Relaxed structures from a DFT study of an O vacancy near the interface of GeO2 on Ge(001)

They can include metastable forms and reference structures, such as a clean host or a free molecule. Learned potentials proposed many of the starting structures, and made any amorphous part.

A periodic cell (Ge124H6O62, charge -2), relaxed in r2SCAN:
192
Lattice="11.3532 0 0 0 11.3532 0 0.4811 -0.3806 28.5721" pbc="T T T"
O 8.184 2.017 0.003
H 4.318 9.226 0.048
O 4.922 4.973 0.078
O 5.832 0.565 0.58
Ge 1.867 1.622 0.61
O 3.135 2.912 0.649
O 8.496 8.191 0.853
H 11.048 5.468 1.083
Ge 7.217 1.367 1.343
Ge 2.016 7.444 1.3
Ge 4.219 4.05 1.427
Ge 9.65 9.466 1.352
Ge 3.789 9.227 1.47
Ge 10.151 4.35 1.626
Ge 7.358 7.093 1.712
Ge 2.834 11.294 2.455
Ge 0.232 2.611 2.574
Ge 0.143 8.403 2.632
Ge 2.878 5.602 2.739
Ge 8.556 11.192 2.717
Ge 5.838 2.794 2.783
Ge 5.641 8.374 2.853
Ge 8.662 5.583 3.061
Ge 4.348 1.226 4.029
Ge 10.051 1.322 4.061
Ge 1.44 4.134 4.115
Ge 1.501 9.925 4.068
Ge 7.107 9.854 4.181
Ge 7.168 4.148 4.314
Ge 4.319 6.901 4.261
Ge 10.156 7.057 4.252
Ge 2.956 2.72 5.464
Ge 2.88 8.43 5.538
Ge 11.418 11.26 5.538
Ge 5.744 -0.07 5.599
Ge 8.635 2.674 5.584
Ge 0.152 5.568 5.637
Ge 8.621 8.466 5.565
Ge 5.739 5.545 5.701
Ge 1.522 1.329 6.928
Ge 7.204 1.299 7.028
Ge 4.319 4.085 7.034
Ge 10.039 4.138 6.995
Ge 1.543 6.999 7.041
Ge 7.216 7.02 6.993
Ge 4.334 9.822 6.976
Ge 10.027 9.861 7.018
Ge 2.922 -0.094 8.37
Ge 5.784 2.711 8.439
Ge 11.482 2.73 8.401
Ge 8.62 5.577 8.392
Ge 5.783 8.424 8.411
Ge 11.445 8.411 8.422
Ge 8.62 -0.099 8.463
Ge 2.951 5.559 8.453
Ge 4.341 1.294 9.827
Ge 7.21 4.171 9.817
Ge 10.026 6.979 9.84
Ge 1.539 9.831 9.811
Ge 10.075 1.322 9.852
Ge 1.524 4.136 9.867
Ge 4.398 6.984 9.852
Ge 7.191 9.827 9.87
Ge 8.66 2.791 11.226
Ge 2.975 8.435 11.24
Ge 5.732 -0.116 11.262
Ge 11.505 -0.121 11.252
Ge 2.967 2.716 11.281
Ge 5.805 5.553 11.274
Ge 11.449 5.566 11.261
Ge 8.616 8.391 11.277
Ge 7.163 1.393 12.556
Ge 1.549 7.003 12.623
Ge 1.586 1.254 12.703
Ge 4.378 4.151 12.714
Ge 10.063 4.161 12.727
Ge 7.197 6.968 12.71
Ge 10.09 9.809 12.655
Ge 4.346 9.83 12.752
Ge 8.594 -0.036 13.866
Ge 5.81 2.723 14.125
Ge 11.539 2.688 14.067
Ge 2.933 5.601 14.078
Ge 8.645 5.604 14.149
Ge 5.753 8.37 14.134
Ge 11.549 8.391 14.108
Ge 2.958 -0.119 14.257
Ge 10.042 1.237 15.348
Ge 7.293 9.858 15.301
Ge 1.602 4.11 15.492
Ge 7.224 4.163 15.547
Ge 4.49 1.257 15.641
Ge 4.251 7.018 15.61
Ge 10.152 6.97 15.551
Ge 1.534 9.77 15.716
Ge 9.15 8.953 16.567
Ge 8.919 2.872 16.744
Ge 10.875 10.769 16.72
Ge 3.317 3.026 16.923
Ge 11.326 5.269 16.875
Ge 5.622 5.46 16.88
Ge 6.006 11.123 16.889
O 10.049 4.111 17.27
Ge 2.941 8.399 17.274
O 4.479 4.246 17.517
H 6.888 0.626 17.795
H 0.536 5.62 18.233
O 6.369 6.437 18.175
O 8.405 8.848 18.189
O 10.811 0.157 18.349
O 8.489 2.139 18.305
O 2.536 2.455 18.413
Ge 4.703 9.71 18.393
O 2.093 7.416 18.568
O 10.689 7.505 19.339
O 3.979 11.077 19.262
O 6.841 3.922 19.564
O 5.51 8.723 19.647
Ge 9.212 8.414 19.675
O 1.127 9.735 19.67
Ge 8.34 3.015 19.801
Ge 6.37 7.202 19.757
Ge 0.976 7.998 19.802
Ge 11.107 10.803 19.913
Ge 2.686 2.942 20.085
O 9.747 3.989 20.123
O 3.951 4.123 20.279
O 7.981 7.459 20.442
O 1.228 3.776 20.526
O 9.74 9.86 20.522
Ge 5.601 4.368 20.74
Ge 4.072 0.22 20.927
O 11.572 0.744 20.944
O 5.687 6.1 20.946
O 2.981 1.565 21.112
O 8.158 1.894 21.122
O 5.72 0.708 21.246
Ge 11.029 3.898 21.311
O 1.301 7.58 21.463
O 3.634 10.2 21.89
Ge 6.706 1.864 22.105
O 10.94 5.443 22.075
O 5.994 3.471 22.19
Ge 11.352 1.123 22.648
O 10.701 2.742 22.559
O 5.811 8.33 22.569
Ge 0.522 6.712 22.789
Ge 4.57 9.452 23.159
O 10.204 -0.005 23.267
O 1.449 1.061 23.588
O 10.579 7.565 23.644
O 7.195 1.451 23.706
O 1.835 6.188 23.822
O 7.835 6.426 23.761
Ge 6.241 7.166 23.837
O 3.555 2.755 24.042
O 3.348 8.545 24.018
O 5.299 10.797 23.997
O 4.822 6.109 24.062
Ge 6.799 0.028 24.649
H 4.128 3.257 24.631
Ge 3.288 6.881 24.552
Ge 9.364 6.76 24.659
O 8.184 10.307 24.693
Ge 2.095 2.16 24.821
O 0.945 3.492 24.883
Ge 9.771 -0.278 24.952
O 10.115 5.269 25.162
O 6.183 8.305 25.181
O 10.927 9.922 25.552
H 9.682 0.986 25.781
Ge 11.282 4.289 26.039
O 8.892 7.746 26.037
Ge 2.951 10.826 26.125
O 6.574 0.625 26.267
O 2.339 1.304 26.301
O 3.1 6.75 26.282
Ge 7.234 8.065 26.559
O 10.38 3.034 26.865
O 11.788 7.696 26.965
Ge 11.606 9.443 27.09
O 0.96 5.069 27.224
O 6.54 6.596 27.183
O 1.784 10.146 27.444
Ge 1.76 6.636 27.459
O 4.272 10.869 27.477
O 7.016 9.465 27.559
Ge 5.984 10.93 27.552
O 8.05 4.283 27.699
Ge 9.352 3.246 28.29
Ge 6.938 5.433 28.439
O 10.491 9.866 28.381

A periodic cell (Ge124H6O62), relaxed in r2SCAN:
192
Lattice="11.3532 0 0 0 11.3532 0 0.4811 -0.3806 28.5721" pbc="T T T"
O 4.937 4.841 0.038
H 4.248 9.394 0.02
O 5.645 0.614 0.549
O 8.432 8.157 0.677
O 3.099 2.911 0.776
Ge 9.9 9.148 0.851
H 11.049 5.452 0.972
Ge 1.968 1.605 1.236
Ge 2.015 7.45 1.241
Ge 7.029 1.481 1.279
O 9.457 10.783 1.344
Ge 4.204 4.109 1.476
Ge 10.119 4.36 1.5
Ge 3.813 9.209 1.459
Ge 7.367 7.058 1.636
Ge 0.162 2.712 2.628
Ge 0.145 8.346 2.589
Ge 8.457 0.065 2.672
Ge 2.891 5.686 2.725
Ge 2.985 11.211 2.68
Ge 5.795 2.874 2.821
Ge 5.689 8.367 2.808
Ge 8.691 5.585 3.014
Ge 4.434 1.27 4.133
Ge 10.033 1.35 4.089
Ge 1.52 4.17 4.109
Ge 7.176 9.849 4.107
Ge 1.439 9.895 4.085
Ge 10.181 7.032 4.234
Ge 7.199 4.188 4.314
Ge 4.351 6.946 4.255
Ge 2.976 2.733 5.509
Ge 2.901 8.453 5.541
Ge 8.658 8.463 5.538
Ge 11.409 -0.074 5.553
Ge 8.671 2.742 5.611
Ge 0.175 5.56 5.632
Ge 5.836 11.261 5.601
Ge 5.764 5.581 5.698
Ge 1.526 1.342 6.944
Ge 7.251 1.317 7.03
Ge 4.353 4.118 7.042
Ge 10.07 4.173 7.032
Ge 1.569 7.004 7.03
Ge 7.239 7.048 6.992
Ge 4.365 9.844 6.976
Ge 10.031 9.863 7.02
Ge 2.948 -0.073 8.371
Ge 0.144 2.743 8.424
Ge 5.812 2.725 8.436
Ge 8.638 5.613 8.406
Ge 5.802 8.44 8.416
Ge 11.465 8.417 8.416
Ge 8.641 -0.088 8.476
Ge 2.972 5.579 8.462
Ge 4.361 1.314 9.831
Ge 7.232 4.188 9.82
Ge 1.562 9.841 9.805
Ge 10.092 1.331 9.868
Ge 1.543 4.153 9.877
Ge 4.42 7 9.86
Ge 10.044 7.004 9.855
Ge 7.202 9.846 9.88
Ge 8.672 2.802 11.235
Ge 2.991 8.447 11.245
Ge 5.744 -0.098 11.273
Ge 11.522 -0.118 11.255
Ge 2.986 2.734 11.289
Ge 5.82 5.562 11.281
Ge 11.464 5.582 11.271
Ge 8.63 8.414 11.289
Ge 7.173 1.409 12.571
Ge 1.563 7.018 12.632
Ge 1.599 1.264 12.703
Ge 4.393 4.165 12.727
Ge 10.075 4.174 12.735
Ge 7.211 6.982 12.716
Ge 10.101 9.827 12.672
Ge 4.357 9.843 12.759
Ge 8.601 -0.019 13.884
Ge 5.82 2.735 14.142
Ge 11.546 2.694 14.072
Ge 2.942 5.613 14.086
Ge 5.762 8.38 14.143
Ge 11.558 8.402 14.116
Ge 8.655 5.617 14.157
Ge 2.965 -0.11 14.265
Ge 7.295 9.873 15.316
Ge 10.046 1.257 15.368
Ge 1.604 4.12 15.493
Ge 7.232 4.181 15.561
Ge 4.257 7.029 15.62
Ge 10.162 6.983 15.561
Ge 4.494 1.264 15.652
Ge 1.534 9.783 15.723
Ge 9.152 8.964 16.579
Ge 10.878 10.784 16.736
Ge 8.923 2.894 16.766
Ge 6 -0.225 16.91
Ge 3.312 3.032 16.926
Ge 11.331 5.277 16.887
Ge 5.62 5.467 16.896
O 10.053 4.127 17.303
Ge 2.934 8.402 17.28
O 4.484 4.24 17.519
H 6.884 0.634 17.813
H 0.563 5.618 18.237
O 6.352 6.426 18.21
O 8.398 8.844 18.194
O 8.475 2.165 18.323
O 10.825 0.167 18.369
O 2.524 2.469 18.419
Ge 4.685 9.715 18.411
O 2.084 7.398 18.553
O 10.669 7.483 19.342
O 3.943 11.069 19.288
O 6.8 3.921 19.594
Ge 9.202 8.409 19.681
O 5.482 8.722 19.662
O 1.124 9.702 19.653
Ge 8.309 3.03 19.823
Ge 6.356 7.21 19.781
Ge 0.961 7.967 19.788
Ge 11.117 10.777 19.916
Ge 2.672 2.971 20.084
O 9.714 3.994 20.184
O 3.888 4.211 20.274
O 7.964 7.478 20.464
O 9.744 9.851 20.529
O 1.193 3.741 20.569
Ge 5.549 4.385 20.747
Ge 4.047 0.211 20.949
O 11.612 0.677 20.988
O 5.706 6.108 20.999
O 3.058 1.636 21.142
O 8.107 1.906 21.14
O 5.712 0.6 21.325
Ge 10.999 3.862 21.364
O 1.274 7.539 21.453
O 3.554 10.23 21.951
Ge 6.649 1.849 22.101
O 5.835 3.41 22.181
O 10.931 5.38 22.186
O 10.67 2.667 22.587
O 5.762 8.403 22.552
Ge 11.363 1.066 22.675
Ge 0.5 6.708 22.801
Ge 4.519 9.488 23.203
O 10.297 -0.098 23.378
O 1.524 1.081 23.537
O 7.145 1.473 23.714
O 7.818 6.443 23.713
O 10.557 7.578 23.653
O 1.83 6.216 23.834
Ge 6.219 7.18 23.752
O 4.792 6.132 23.936
O 5.191 10.811 24.118
H 3.897 3.207 24.208
O 3.34 8.609 24.159
Ge 3.299 6.898 24.539
Ge 9.328 6.764 24.638
Ge 6.711 0.082 24.671
O 8.106 10.363 24.745
O 3.7 2.471 24.799
Ge 2.014 2.055 24.908
O 0.965 3.462 24.883
Ge 9.694 -0.237 25.025
O 6.141 8.269 25.136
O 10.091 5.276 25.157
H 9.604 1.083 25.754
O 10.753 9.986 25.834
Ge 11.264 4.287 25.999
O 8.82 7.707 26.053
O 6.484 0.687 26.294
O 1.788 1.071 26.326
O 3.224 6.556 26.256
Ge 7.147 8.062 26.535
O 0.684 7.681 26.592
O 10.358 3.016 26.813
O 0.929 5.048 27.215
O 6.413 6.649 27.245
Ge 11.428 9.205 27.231
O 4.131 10.841 27.23
Ge 1.833 6.573 27.35
O 6.862 9.489 27.509
Ge 5.86 10.964 27.511
Ge 2.511 0.126 27.614
O 8.071 4.384 27.585
O 1.546 10.018 27.813
Ge 9.278 3.252 28.187
Ge 6.887 5.412 28.392
O 8.481 1.7 28.49

A periodic cell (Ge124H6O62), relaxed in r2SCAN:
192
Lattice="11.3532 0 0 0 11.3532 0 0.4811 -0.3806 28.5721" pbc="T T T"
H 4.228 9.403 0.006
O 4.945 4.875 0.056
O 5.746 0.621 0.537
O 3.146 2.856 0.761
O 8.515 8.164 0.792
H 11.116 5.434 0.994
Ge 2.002 1.551 1.205
Ge 7.187 1.365 1.291
Ge 2.01 7.439 1.259
Ge 9.645 9.446 1.32
Ge 4.257 4.049 1.467
Ge 10.162 4.35 1.494
Ge 3.824 9.183 1.451
Ge 7.393 7.046 1.649
Ge 0.179 2.659 2.596
Ge 0.154 8.398 2.606
Ge 2.909 5.629 2.712
Ge 3.01 11.179 2.682
Ge 8.526 11.165 2.656
Ge 5.889 2.796 2.789
Ge 5.689 8.333 2.81
Ge 8.717 5.559 3.011
Ge 10.053 1.24 4.023
Ge 4.464 1.251 4.115
Ge 1.523 4.128 4.095
Ge 1.482 9.868 4.114
Ge 4.356 6.898 4.245
Ge 10.191 7.034 4.225
Ge 7.13 9.822 4.16
Ge 7.231 4.147 4.299
Ge 2.994 2.707 5.489
Ge 2.925 8.41 5.547
Ge 8.65 8.436 5.543
Ge 8.694 2.665 5.559
Ge 0.177 5.535 5.609
Ge 5.811 11.238 5.63
Ge 11.433 11.245 5.554
Ge 5.785 5.539 5.68
Ge 1.545 1.318 6.932
Ge 7.268 1.284 7.019
Ge 4.369 4.087 7.028
Ge 10.08 4.12 6.991
Ge 1.577 6.966 7.02
Ge 7.247 7.01 6.987
Ge 4.363 9.807 6.992
Ge 10.041 9.831 7.012
Ge 2.948 -0.104 8.37
Ge 0.161 2.72 8.405
Ge 5.83 2.697 8.422
Ge 2.988 5.548 8.448
Ge 8.651 5.564 8.38
Ge 5.816 8.408 8.413
Ge 11.476 8.384 8.403
Ge 8.656 11.236 8.466
Ge 4.376 1.286 9.814
Ge 7.244 4.16 9.809
Ge 10.055 6.965 9.83
Ge 1.565 9.813 9.799
Ge 10.107 1.309 9.851
Ge 1.558 4.127 9.863
Ge 4.429 6.973 9.851
Ge 7.218 9.818 9.869
Ge 11.532 -0.139 11.243
Ge 8.688 2.779 11.22
Ge 3.002 8.424 11.232
Ge 5.758 -0.122 11.257
Ge 3.003 2.71 11.273
Ge 5.834 5.539 11.267
Ge 11.479 5.558 11.254
Ge 8.646 8.382 11.268
Ge 7.185 1.389 12.552
Ge 1.575 6.996 12.617
Ge 1.614 1.244 12.686
Ge 4.406 4.145 12.712
Ge 10.09 4.154 12.717
Ge 7.224 6.96 12.7
Ge 4.371 9.822 12.742
Ge 10.112 9.801 12.653
Ge 8.611 -0.043 13.86
Ge 5.837 2.721 14.126
Ge 11.564 2.679 14.053
Ge 2.96 5.598 14.071
Ge 8.672 5.599 14.139
Ge 5.777 8.362 14.125
Ge 11.573 8.383 14.098
Ge 2.982 -0.127 14.246
Ge 10.057 1.238 15.335
Ge 7.308 9.856 15.297
Ge 1.622 4.107 15.475
Ge 7.248 4.17 15.546
Ge 10.175 6.967 15.543
Ge 4.512 1.25 15.631
Ge 4.273 7.019 15.606
Ge 1.553 9.766 15.703
Ge 9.169 8.952 16.556
Ge 8.939 2.875 16.74
Ge 10.895 10.772 16.7
Ge 3.336 3.022 16.902
Ge 11.349 5.263 16.866
Ge 5.641 5.465 16.884
Ge 6.019 11.119 16.89
O 10.08 4.101 17.269
Ge 2.955 8.398 17.269
O 4.508 4.229 17.495
H 6.909 0.628 17.785
H 0.57 5.612 18.218
O 6.352 6.441 18.2
O 8.416 8.847 18.173
O 10.844 0.176 18.323
O 8.487 2.163 18.304
O 2.557 2.465 18.401
Ge 4.7 9.725 18.402
O 2.105 7.393 18.543
O 10.687 7.491 19.325
O 3.966 11.092 19.27
O 6.832 3.947 19.571
O 1.149 9.712 19.602
Ge 9.225 8.426 19.662
O 5.5 8.74 19.658
Ge 8.338 3.05 19.792
Ge 6.376 7.228 19.771
Ge 0.979 7.981 19.766
Ge 11.15 10.797 19.872
Ge 2.706 2.999 20.054
O 9.747 4.02 20.125
O 3.926 4.234 20.244
O 1.234 3.797 20.519
O 7.985 7.502 20.451
O 9.778 9.873 20.494
Ge 5.583 4.406 20.727
Ge 4.077 0.252 20.925
O 11.674 0.708 20.92
O 5.731 6.128 20.992
O 3.085 1.675 21.132
O 8.147 1.945 21.125
O 5.745 0.638 21.29
Ge 11.034 3.905 21.303
O 1.279 7.588 21.443
O 3.577 10.281 21.934
Ge 6.687 1.875 22.082
O 10.945 5.417 22.131
O 5.865 3.433 22.164
O 10.728 2.711 22.526
Ge 11.386 1.098 22.603
O 5.747 8.418 22.569
Ge 0.483 6.75 22.774
O 10.242 -0.036 23.221
Ge 4.526 9.538 23.195
O 1.489 1.055 23.559
O 10.517 7.594 23.611
O 7.192 1.486 23.689
O 7.775 6.449 23.732
Ge 6.186 7.21 23.789
O 1.786 6.299 23.859
H 3.874 3.238 24.001
O 4.737 6.194 24.003
O 3.318 8.696 24.144
O 5.231 10.853 24.099
Ge 6.776 0.079 24.632
O 3.711 2.534 24.639
Ge 9.31 6.775 24.619
Ge 3.247 6.997 24.563
O 8.154 10.336 24.654
O 0.973 3.501 24.833
Ge 9.75 -0.266 24.89
Ge 2.037 2.106 24.853
O 10.088 5.291 25.127
O 6.138 8.31 25.166
O 10.914 9.942 25.528
H 9.688 1.005 25.71
Ge 11.27 4.306 25.963
O 8.839 7.74 26.024
O 6.643 0.666 26.273
O 1.915 1.212 26.342
O 3.088 6.797 26.293
Ge 7.178 8.061 26.537
O 10.382 3.021 26.775
O 11.727 7.665 26.964
Ge 11.534 9.397 27.045
O 0.948 5.061 27.171
O 6.476 6.611 27.207
O 4.267 10.919 27.179
Ge 1.736 6.628 27.423
O 1.799 9.942 27.429
Ge 2.63 0.14 27.534
O 6.918 9.463 27.548
Ge 5.982 10.976 27.499
O 8.058 4.29 27.614
Ge 9.337 3.223 28.182
Ge 6.926 5.397 28.389
O 10.499 9.895 28.369
O 8.648 1.627 28.529

A periodic cell (Ge124H6O62, charge +1, net moment 1 μB), relaxed in r2SCAN:
192
Lattice="11.3532 0 0 0 11.3532 0 0.4811 -0.3806 28.5721" pbc="T T T"
O 5.014 4.842 0.096
H 4.403 9.244 0.064
O 5.805 0.473 0.658
O 8.668 8.227 0.713
O 3.153 2.79 0.761
H 11.157 5.355 1.003
Ge 1.908 1.572 1.185
Ge 7.235 1.344 1.349
Ge 2.052 7.426 1.289
Ge 9.861 9.465 1.26
Ge 4.27 3.992 1.465
Ge 3.895 9.152 1.494
Ge 10.194 4.308 1.558
Ge 7.526 7.131 1.621
Ge 3.018 11.172 2.629
Ge 8.66 11.161 2.623
Ge 0.222 2.68 2.715
Ge 2.956 5.595 2.724
Ge 0.217 8.369 2.667
Ge 5.904 2.775 2.814
Ge 5.783 8.336 2.837
Ge 8.761 5.588 3.013
Ge 4.47 1.234 4.113
Ge 10.101 1.238 4.077
Ge 1.546 9.864 4.131
Ge 1.564 4.16 4.165
Ge 4.426 6.879 4.244
Ge 7.226 9.838 4.15
Ge 7.266 4.157 4.292
Ge 10.233 7.02 4.27
Ge 3.03 2.7 5.515
Ge 8.718 2.669 5.575
Ge 2.989 8.399 5.554
Ge 8.697 8.436 5.567
Ge 0.132 11.229 5.582
Ge 5.862 11.237 5.617
Ge 0.219 5.55 5.672
Ge 5.824 5.521 5.702
Ge 1.584 1.31 6.959
Ge 7.289 1.292 7.034
Ge 10.112 4.113 7.019
Ge 7.284 7.004 7.002
Ge 4.423 9.8 6.996
Ge 10.085 9.825 7.04
Ge 4.404 4.077 7.054
Ge 1.627 6.982 7.054
Ge 0.192 2.709 8.43
Ge 8.682 5.559 8.403
Ge 0.162 8.385 8.438
Ge 5.854 8.398 8.432
Ge 2.994 11.238 8.383
Ge 5.857 2.691 8.453
Ge 3.022 5.542 8.472
Ge 8.684 11.235 8.477
Ge 4.403 1.277 9.841
Ge 7.272 4.156 9.833
Ge 1.601 9.815 9.824
Ge 10.133 1.3 9.872
Ge 1.586 4.121 9.886
Ge 4.459 6.968 9.872
Ge 10.085 6.959 9.855
Ge 7.25 9.812 9.887
Ge 8.712 2.769 11.239
Ge 0.202 -0.148 11.268
Ge 5.785 -0.135 11.278
Ge 3.025 2.699 11.299
Ge 5.857 5.532 11.289
Ge 11.502 5.546 11.278
Ge 3.027 8.417 11.254
Ge 8.673 8.377 11.294
Ge 7.214 1.374 12.569
Ge 1.594 6.992 12.636
Ge 1.627 1.24 12.714
Ge 4.432 4.135 12.736
Ge 10.108 4.141 12.74
Ge 7.241 6.953 12.722
Ge 10.135 9.796 12.686
Ge 4.389 9.815 12.764
Ge 8.63 -0.048 13.897
Ge 5.87 2.704 14.14
Ge 11.568 2.664 14.085
Ge 2.968 5.585 14.085
Ge 5.79 8.354 14.148
Ge 11.588 8.367 14.13
Ge 8.683 5.582 14.158
Ge 2.995 -0.133 14.266
Ge 7.316 9.846 15.325
Ge 10.062 1.236 15.392
Ge 1.621 4.103 15.491
Ge 4.528 1.251 15.639
Ge 7.277 4.142 15.576
Ge 10.178 6.942 15.566
Ge 4.279 7.003 15.617
Ge 1.558 9.767 15.728
Ge 9.167 8.922 16.584
Ge 10.886 10.749 16.739
Ge 8.962 2.871 16.83
Ge 3.344 3.023 16.897
Ge 11.353 5.248 16.901
Ge 5.644 5.433 16.874
Ge 6.029 11.126 16.911
Ge 2.964 8.398 17.273
O 10.128 4.063 17.395
O 4.484 4.244 17.535
H 6.919 0.621 17.816
H 0.612 5.66 18.221
O 6.427 6.373 18.182
O 8.409 8.797 18.201
O 10.779 0.149 18.367
O 8.456 2.133 18.379
O 2.566 2.405 18.372
Ge 4.721 9.697 18.396
O 2.113 7.467 18.606
O 3.936 10.994 19.33
O 10.705 7.51 19.385
O 6.647 3.823 19.576
O 5.518 8.703 19.646
Ge 6.38 7.184 19.727
Ge 9.201 8.385 19.698
Ge 0.983 8.042 19.82
O 1.105 9.786 19.753
Ge 8.166 2.971 19.869
Ge 11.038 10.801 19.933
Ge 2.56 2.946 20.025
O 1.022 3.696 20.336
O 9.505 3.993 20.293
O 3.758 4.184 20.314
O 7.964 7.439 20.474
O 9.693 9.842 20.552
Ge 5.431 4.409 20.71
O 5.628 6.13 20.933
Ge 3.87 0.189 20.957
O 11.405 0.761 20.996
O 2.793 1.544 21.049
O 7.913 1.85 21.204
Ge 10.933 3.907 21.284
O 1.318 7.632 21.494
O 5.466 0.572 21.574
O 10.925 5.478 21.993
Ge 6.442 1.898 22.145
O 3.327 10.292 22.073
O 5.773 3.513 22.187
Ge 11.207 1.14 22.682
O 10.775 2.829 22.653
Ge 0.474 6.736 22.746
O 5.632 8.579 22.698
O 9.983 0.1 23.313
Ge 4.26 9.494 23.284
O 3.244 3.04 23.357
O 10.509 7.565 23.604
O 1.273 1.019 23.717
H 3.903 3.636 23.734
O 7.717 6.516 23.666
O 6.72 1.556 23.832
O 1.746 6.191 23.827
Ge 6.135 7.269 23.818
O 4.708 6.212 23.93
O 3.164 8.603 24.306
Ge 2.144 2.324 24.495
O 4.728 10.791 24.541
Ge 9.284 6.714 24.553
Ge 3.18 6.848 24.59
O 7.834 10.411 24.615
Ge 6.461 0.13 24.764
Ge 9.45 -0.207 24.951
O 10.042 5.185 24.983
O 1.144 3.579 25.128
O 6.094 8.281 25.257
O 10.486 9.907 25.609
O 3.165 1.515 25.722
H 9.333 1.018 25.828
Ge 11.198 4.334 26.006
O 8.841 7.614 26.001
Ge 3.34 -0.17 26.053
O 3.131 6.436 26.282
O 1.747 10.591 26.335
O 6.41 0.666 26.413
O 0.846 7.922 26.585
Ge 7.215 7.974 26.56
O 10.372 3.001 26.793
Ge 11.712 9.568 26.784
O 0.618 5.308 27.24
O 6.468 6.574 27.256
Ge 1.769 6.648 27.415
O 4.318 10.587 27.351
O 7.139 9.429 27.538
Ge 6.067 10.817 27.644
O 8.126 4.31 27.651
Ge 9.357 3.19 28.237
O 11.143 9.876 28.415
O 8.586 1.609 28.504
Ge 6.983 5.387 28.451
